Relaxed structures from a DFT study of these cases:
- (1-ethyl-1,4-cyclohexadiene)(ethylbenzene)ruthenium adsorbed on a full inhibitor layer of acetylacetone (enol) (bound by Hacac + NH2* → C5H7O2* + NH3; 3.4 per nm²) on amorphous Si3N4 with 4.3 NH2 and 4.3 NH per nm²
- the reaction [C5H7O2]* + Ru(PhEt)(Et-chd) → [C5H7O2]Ru(PhEt)* + Et-chd (Ru(PhEt)(Et-chd) = (1-ethyl-1,4-cyclohexadiene)(ethylbenzene)ruthenium) at a full inhibitor layer of acetylacetone (enol) (bound by Hacac + NH2* → C5H7O2* + NH3; 3.4 per nm²) on amorphous Si3N4 with 4.3 NH2 and 4.3 NH per nm²
- the reaction Ru(PhEt)(Et-chd) → Ru(PhEt)* + Et-chd (Ru(PhEt)(Et-chd) = (1-ethyl-1,4-cyclohexadiene)(ethylbenzene)ruthenium) at a full inhibitor layer of acetylacetone (enol) (bound by Hacac + NH2* → C5H7O2* + NH3; 3.4 per nm²) on amorphous Si3N4 with 4.3 NH2 and 4.3 NH per nm²
- the reaction N-H* + Ru(PhEt)(Et-chd) → N-Ru(Et-chd)(PhEt·H)* (Ru(PhEt)(Et-chd) = (1-ethyl-1,4-cyclohexadiene)(ethylbenzene)ruthenium) at a full inhibitor layer of acetylacetone (enol) (bound by Hacac + NH2* → C5H7O2* + NH3; 3.4 per nm²) on amorphous Si3N4 with 4.3 NH2 and 4.3 NH per nm²
- (1-ethyl-1,4-cyclohexadiene)(ethylbenzene)ruthenium adsorbed on a full inhibitor layer of acetylacetone (enol) (bound by Hacac + NH2* → C5H7O2* + NH3; 3.4 per nm²), less one molecule per cell, on amorphous Si3N4 with 4.3 NH2 and 4.3 NH per nm²
- the reaction Ru(PhEt)(Et-chd) → Ru(PhEt)* + Et-chd (Ru(PhEt)(Et-chd) = (1-ethyl-1,4-cyclohexadiene)(ethylbenzene)ruthenium) at a full inhibitor layer of acetylacetone (enol) (bound by Hacac + NH2* → C5H7O2* + NH3; 3.4 per nm²), less one molecule per cell, on amorphous Si3N4 with 4.3 NH2 and 4.3 NH per nm²
- the reaction N-H* + Ru(PhEt)(Et-chd) → N-Ru(Et-chd)(PhEt·H)* (Ru(PhEt)(Et-chd) = (1-ethyl-1,4-cyclohexadiene)(ethylbenzene)ruthenium) at a full inhibitor layer of acetylacetone (enol) (bound by Hacac + NH2* → C5H7O2* + NH3; 3.4 per nm²), less one molecule per cell, on amorphous Si3N4 with 4.3 NH2 and 4.3 NH per nm²
- the reaction [C5H7O2]* + Ru(PhEt)(Et-chd) → [C5H7O2]Ru(PhEt)* + Et-chd (Ru(PhEt)(Et-chd) = (1-ethyl-1,4-cyclohexadiene)(ethylbenzene)ruthenium) at a full inhibitor layer of acetylacetone (enol) (bound by Hacac + NH2* → C5H7O2* + NH3; 3.4 per nm²), less one molecule per cell, on amorphous Si3N4 with 4.3 NH2 and 4.3 NH per nm²

They can include metastable forms and reference structures, such as a clean host or a free molecule. Learned potentials proposed many of the starting structures, and made any amorphous part.

A slab (C31H65N43O6RuSi31), relaxed in r2SCAN+rVV10 with the first 39 atoms held:
177
Lattice="10.7284 0 0 0.5929 10.8538 0 0 0 32.5" pbc="T T F"
H 2.188 4.547 6
H 5.754 2.33 6.18
H 10.494 4.261 6.169
H 3.997 7.335 6.398
H 6.981 8.052 6.418
H 3.483 2.948 6.589
H 6.258 10.457 6.727
H 5.228 4.859 6.786
Si 1.007 4.577 6.898
H 1.956 8.568 7.009
H 10.335 1.802 7.179
N 3.734 6.919 7.282
Si 5.192 1.868 7.478
N 3.711 2.662 7.536
N 8.811 6.255 7.483
H 2.967 10.382 7.474
N 5.474 0.144 7.553
H 8.732 0.884 7.606
H 11.187 8.916 7.608
N 0.959 6.191 7.706
Si 7.428 7.49 7.714
N 8.138 0.096 7.828
Si 4.791 5.75 7.882
Si 2.231 7.385 7.867
N 10.335 8.554 8.019
N 1.193 3.546 8.275
Si 10.277 6.88 8.401
N 3.258 10.443 8.433
Si 10.619 2.415 8.501
N 6.178 6.616 8.522
Si 6.697 0.455 8.707
N 6.376 2.136 8.839
Si 2.889 3.427 8.774
Si 9.291 9.658 8.783
Si 8.696 4.95 8.914
N 7.897 8.588 8.904
N 9.094 3.269 8.985
N 3.942 4.813 9.137
N 2.371 7.853 9.543
Si 2.257 0.796 9.62
N 0.535 1.156 9.588
Si 3.484 9.263 9.632
N 9.8 5.955 9.784
Si 7.505 3.021 9.854
N 7.275 4.736 9.895
N 3.064 2.271 10.004
N 4.987 8.641 10.005
Si 6.645 8.918 10.035
Si 6.425 6.193 10.214
N 7.102 10.528 10.336
N 9.646 10.543 10.323
Si 3.934 5.087 10.828
N 3.419 10.558 10.8
Si 10.521 0.29 10.929
Si 1.963 7.069 11.091
N 7.047 7.582 11.088
N 5.01 6.291 11.235
N 2.307 5.337 11.305
Si 10.031 5.75 11.441
N 7.809 2.454 11.477
Si 8.416 10.365 11.509
Si 3.665 2.439 11.622
N 4.645 3.786 11.61
Si 4.709 7.953 11.61
N 0.964 9.701 11.621
N 11.104 7.06 11.721
N 10.504 4.111 11.843
N 3.035 8.003 12.11
N 4.735 1.247 12.197
Si 4.393 10.685 12.242
N 10.493 1.365 12.348
Si 9.407 2.752 12.327
Si 1.43 4.229 12.345
H 5.188 4 12.445
Si 10.64 8.576 12.407
N 8.957 8.877 12.367
N 8.706 6.033 12.499
Si 7.921 7.53 12.521
Si 6.429 1.789 12.613
N 2.218 2.702 12.597
N 5.29 9.257 12.609
Si 2.148 9.353 12.843
N 7.369 0.389 12.905
Si 1.313 1.361 13.26
N 2.965 10.809 13.305
H 8.798 5.519 13.361
H 3.493 6.474 13.502
H 5.258 9.034 13.614
H 7.696 10.613 13.652
N 0.877 8.744 13.849
N 6.213 2.814 13.935
H 8.143 3.84 13.877
O 1.256 4.908 13.885
O 7.028 7.568 13.946
N 8.901 3.162 13.977
H 3.93 4.829 13.977
H 5.24 2.781 14.22
C 3.471 5.76 14.322
H 9.653 3.566 14.547
H 1.016 8.018 14.541
C 2.079 5.501 14.744
O 0.91 1.539 14.864
H 2.677 3.37 15.026
H 9.52 7.824 14.98
H 4.053 6.164 15.141
H 8.562 9.815 15.073
H 3.722 1.971 15.222
H 9.094 6.122 15.17
C 7.426 7.496 15.226
O 4.599 8.547 15.241
H 9.772 0.616 15.251
Ru 7.569 2.115 15.472
H 5.777 5.003 15.463
C 8.846 7.132 15.494
C 2.925 2.56 15.695
H 7.989 4.492 15.833
H 0.864 9.919 15.807
H 6.327 10.852 15.769
C 1.756 1.671 15.926
C 8.965 0.644 15.965
C 1.667 5.813 16.006
C 8.549 10.379 16.005
H 5.267 3.504 16.127
C 6.677 0.317 16.215
O 10.438 4.496 16.16
C 6.598 7.773 16.268
C 5.249 8.288 16.26
C 5.868 4.388 16.361
C 7.331 3.972 16.534
H 3.304 2.958 16.632
H 2.376 6.366 16.607
H 9.052 7.183 16.561
C 0.52 5.265 16.682
H 1.999 9.065 16.811
C 1.084 9.666 16.838
H 8.726 9.659 16.82
C 8.962 1.536 17.044
C 1.6 1.096 17.137
H 9.802 2.198 17.218
H 7.038 7.628 17.246
C 6.667 1.179 17.323
H 11.01 9.072 17.276
H 4.546 1.307 17.355
H 4.163 5.308 17.421
C 5.212 5.045 17.529
C 4.621 8.547 17.608
H 4.244 9.572 17.631
C 0.768 0.013 17.69
H 3.76 7.886 17.735
H 2.258 1.505 17.897
C 7.88 4.216 17.868
C 5.386 1.551 18.01
H 8.921 3.957 18.007
C 7.957 1.236 18.123
H 5.342 2.623 18.221
C 0.397 5.607 18.151
H 10.081 5.8 18.395
H 1.01 6.459 18.441
H 5.304 8.381 18.438
H 8.168 0.298 18.663
H 0.706 4.737 18.738
C 5.837 5.23 18.698
O 0.474 0.028 18.876
H 7.911 2.029 18.867
C 7.216 4.813 18.885
H 5.932 10.577 19.196
C 5.231 0.8 19.337
H 5.312 5.679 19.536
H 8.623 7.088 19.714
H 4.248 0.987 19.776
H 5.986 1.116 20.058
H 8.85 4.626 20.24
C 7.868 5.105 20.205
C 8.007 6.606 20.477
H 7.034 7.1 20.474
H 7.273 4.656 21.01
H 8.469 6.792 21.448

A slab (C15H43N43O6Si31), relaxed in r2SCAN+rVV10 with the first 39 atoms held:
138
Lattice="10.7284 0 0 0.5929 10.8538 0 0 0 27.5" pbc="T T F"
H 2.188 4.547 6
H 5.754 2.33 6.18
H 10.494 4.261 6.169
H 3.997 7.335 6.398
H 6.981 8.052 6.417
H 3.483 2.948 6.589
H 6.258 10.457 6.727
H 5.228 4.859 6.786
Si 1.007 4.577 6.898
H 1.956 8.568 7.009
H 10.335 1.802 7.178
N 3.734 6.919 7.282
Si 5.192 1.868 7.478
N 3.711 2.662 7.536
N 8.811 6.255 7.483
H 2.967 10.382 7.474
N 5.474 0.144 7.553
H 8.732 0.884 7.605
H 11.187 8.916 7.608
N 0.959 6.191 7.706
Si 7.428 7.49 7.714
N 8.138 0.096 7.828
Si 4.791 5.75 7.882
Si 2.231 7.385 7.867
N 10.335 8.554 8.019
N 1.193 3.546 8.275
Si 10.277 6.88 8.401
N 3.258 10.443 8.433
Si 10.619 2.415 8.501
N 6.178 6.616 8.522
Si 6.697 0.455 8.707
N 6.376 2.136 8.839
Si 2.889 3.427 8.774
Si 9.291 9.658 8.783
Si 8.696 4.95 8.914
N 7.897 8.588 8.904
N 9.094 3.269 8.985
N 3.942 4.813 9.137
N 2.371 7.853 9.543
N 0.548 1.138 9.549
Si 2.267 0.796 9.614
Si 3.491 9.26 9.631
Si 7.498 3.025 9.843
N 9.781 5.976 9.792
N 7.275 4.739 9.894
N 3.068 2.27 10.008
N 4.986 8.624 10.004
Si 6.643 8.922 10.038
Si 6.425 6.196 10.217
N 7.106 10.533 10.337
N 9.651 10.541 10.299
Si 3.935 5.089 10.829
N 3.433 10.561 10.803
Si 10.535 0.266 10.881
Si 1.97 7.076 11.104
N 7.04 7.587 11.1
N 2.314 5.346 11.314
N 5.016 6.285 11.251
Si 10.019 5.765 11.45
N 7.791 2.453 11.457
Si 8.435 10.359 11.499
Si 3.662 2.449 11.629
N 4.645 3.789 11.607
Si 4.72 7.949 11.626
N 0.979 9.685 11.596
N 0.386 7.056 11.742
N 10.501 4.122 11.796
N 3.047 7.998 12.139
N 4.739 1.267 12.239
N 10.497 1.362 12.246
Si 9.427 2.768 12.292
Si 1.417 4.24 12.331
N 8.983 8.875 12.315
Si 4.382 10.707 12.258
Si 10.651 8.58 12.41
H 5.129 3.983 12.482
N 8.709 6.031 12.543
Si 7.956 7.537 12.514
Si 6.462 1.754 12.554
N 2.214 2.718 12.6
N 5.265 9.282 12.594
Si 2.145 9.366 12.839
N 7.393 0.372 12.896
Si 1.267 1.38 13.198
N 2.939 10.841 13.305
H 8.929 5.641 13.457
H 5.798 9.29 13.457
H 7.784 10.648 13.707
N 6.213 2.861 13.837
H 3.599 6.172 13.766
N 9.066 3.101 13.939
O 1.183 4.912 13.854
N 0.87 8.799 13.86
O 7.167 7.822 13.952
H 6.292 5.333 14.116
H 7.091 3.227 14.203
H 9.649 3.805 14.382
H 3.779 4.524 14.374
H 9.047 2.278 14.527
H 5.617 2.507 14.575
C 3.38 5.514 14.613
H 0.965 8.107 14.592
O 0.736 1.623 14.753
C 1.91 5.455 14.815
H 9.602 0.034 14.879
C 6.587 7.242 14.997
C 6.638 5.765 15.056
H 3.404 1.742 15.248
H 7.675 5.448 15.205
O 6.34 10.207 15.162
O 9.769 5.6 15.39
H 3.877 5.909 15.494
C 1.414 1.355 15.89
H 2.556 3.142 15.922
H 6.038 5.377 15.875
C 1.317 5.933 15.947
C 9.89 10.842 15.924
C 2.715 2.067 16.036
C 6 7.996 15.969
C 5.924 9.439 16.036
H 9.124 10.079 16.051
H 8.88 0.963 16.199
C 10.622 5.941 16.218
H 1.971 6.334 16.711
C 0.937 0.513 16.83
H 5.569 7.447 16.796
C 11.055 10.534 16.825
H 3.168 1.871 17.005
H 4.166 10.067 17.038
C 5.239 10.007 17.253
H 5.013 0.16 17.443
C 10.204 6.427 17.576
H 10.363 7.51 17.636
O 10.993 9.6 17.619
H 1.56 0.358 17.703
H 9.151 6.209 17.74
H 5.366 9.383 18.137
H 10.813 5.973 18.361

A slab (C23H53N43O6RuSi31), relaxed in r2SCAN+rVV10 with the first 39 atoms held:
157
Lattice="10.7284 0 0 0.5929 10.8538 0 0 0 32.5" pbc="T T F"
H 2.188 4.547 6
H 5.754 2.33 6.18
H 10.494 4.261 6.169
H 3.997 7.335 6.398
H 6.981 8.052 6.418
H 3.483 2.948 6.589
H 6.258 10.457 6.727
H 5.228 4.859 6.786
Si 1.007 4.577 6.898
H 1.956 8.568 7.009
H 10.335 1.802 7.179
N 3.734 6.919 7.282
Si 5.192 1.868 7.478
N 3.711 2.662 7.536
N 8.811 6.255 7.483
H 2.967 10.382 7.474
N 5.474 0.144 7.553
H 8.732 0.884 7.606
H 11.187 8.916 7.608
N 0.959 6.191 7.706
Si 7.428 7.49 7.714
N 8.138 0.096 7.828
Si 4.791 5.75 7.882
Si 2.231 7.385 7.867
N 10.335 8.554 8.019
N 1.193 3.546 8.275
Si 10.277 6.88 8.401
N 3.258 10.443 8.433
Si 10.619 2.415 8.501
N 6.178 6.616 8.522
Si 6.697 0.455 8.707
N 6.376 2.136 8.839
Si 2.889 3.427 8.774
Si 9.291 9.658 8.783
Si 8.696 4.95 8.914
N 7.897 8.588 8.904
N 9.094 3.269 8.985
N 3.942 4.813 9.137
N 2.371 7.853 9.543
Si 2.265 0.795 9.614
N 0.547 1.14 9.551
Si 3.489 9.26 9.631
Si 7.498 3.025 9.846
N 9.783 5.976 9.792
N 7.275 4.739 9.895
N 3.069 2.268 10.005
N 4.983 8.621 9.995
Si 6.639 8.923 10.037
Si 6.427 6.198 10.217
N 7.104 10.534 10.336
N 9.648 10.544 10.299
Si 3.936 5.085 10.826
N 3.43 10.561 10.806
Si 10.529 0.273 10.881
Si 1.972 7.07 11.103
N 7.035 7.593 11.105
N 5.017 6.281 11.249
N 2.315 5.339 11.305
N 7.79 2.456 11.466
Si 10.025 5.767 11.451
Si 8.433 10.356 11.498
Si 3.661 2.443 11.626
N 4.648 3.78 11.598
Si 4.717 7.946 11.619
N 0.977 9.693 11.596
N 0.388 7.059 11.738
N 10.506 4.126 11.798
N 3.046 7.994 12.137
N 4.739 1.266 12.242
N 10.486 1.367 12.247
Si 9.43 2.779 12.294
Si 1.422 4.233 12.332
N 8.985 8.873 12.31
Si 4.38 10.707 12.262
Si 10.654 8.582 12.407
H 5.131 3.983 12.471
N 8.711 6.039 12.537
Si 7.954 7.543 12.521
Si 6.459 1.75 12.556
N 2.21 2.702 12.595
N 5.263 9.281 12.576
Si 2.146 9.362 12.834
N 7.385 0.364 12.899
Si 1.258 1.373 13.201
N 2.936 10.837 13.315
H 8.766 5.492 13.388
H 5.819 9.286 13.423
H 3.86 5.835 13.608
H 7.777 10.639 13.709
N 6.221 2.851 13.846
N 9.079 3.186 13.934
O 1.235 4.901 13.856
N 0.87 8.795 13.86
O 7.17 7.845 13.957
H 7.087 3.239 14.212
H 3.792 4.194 14.254
H 6.638 5.247 14.278
H 9.749 3.807 14.384
H 8.962 2.38 14.535
C 3.556 5.238 14.471
H 0.999 8.055 14.539
H 5.622 2.505 14.585
O 0.66 1.597 14.738
C 2.103 5.405 14.738
H 9.523 0 14.937
C 6.559 7.25 14.98
O 6.109 10.206 15.148
C 6.859 5.816 15.184
H 4.135 5.564 15.33
H 3.276 1.755 15.372
H 7.927 5.707 15.416
O 10.048 5.639 15.834
C 1.665 6.07 15.833
C 5.73 7.951 15.803
C 5.497 9.378 15.833
C 9.107 0.122 15.937
C 1.245 1.462 15.939
H 2.422 3.216 15.896
H 8.635 1.109 15.994
H 6.286 5.401 16.011
C 2.555 2.15 16.096
H 8.938 10.218 16.129
C 11.011 6.313 16.226
H 3.51 10.021 16.157
H 2.433 6.512 16.456
H 5.243 7.373 16.576
H 9.904 8.052 16.782
C 4.407 9.849 16.762
C 10.159 0.031 16.992
C 0.665 0.772 16.956
H 2.953 2.029 17.101
C 10.866 7.486 17.125
H 1.006 8.143 17.086
H 4.687 10.803 17.206
H 4.163 9.128 17.542
H 1.232 0.718 17.878
H 7.09 6.938 17.921
O 10.559 10.167 18.006
H 10.713 7.165 18.194
H 6.62 9.448 18.207
Ru 9.32 8.591 18.474
C 7.538 7.518 18.715
C 7.278 8.908 18.873
H 8.799 5.917 19.426
C 8.5 6.947 19.608
C 8.016 9.572 19.9
H 7.954 10.653 19.954
C 8.769 7.512 20.924
C 8.545 8.85 21.045
H 10.151 6.07 21.647
H 7.865 5.022 21.718
C 9.29 6.638 22.02
H 8.782 9.382 21.961
C 8.231 5.655 22.529
H 9.65 7.259 22.844
H 7.376 6.192 22.942
H 8.639 5.006 23.306
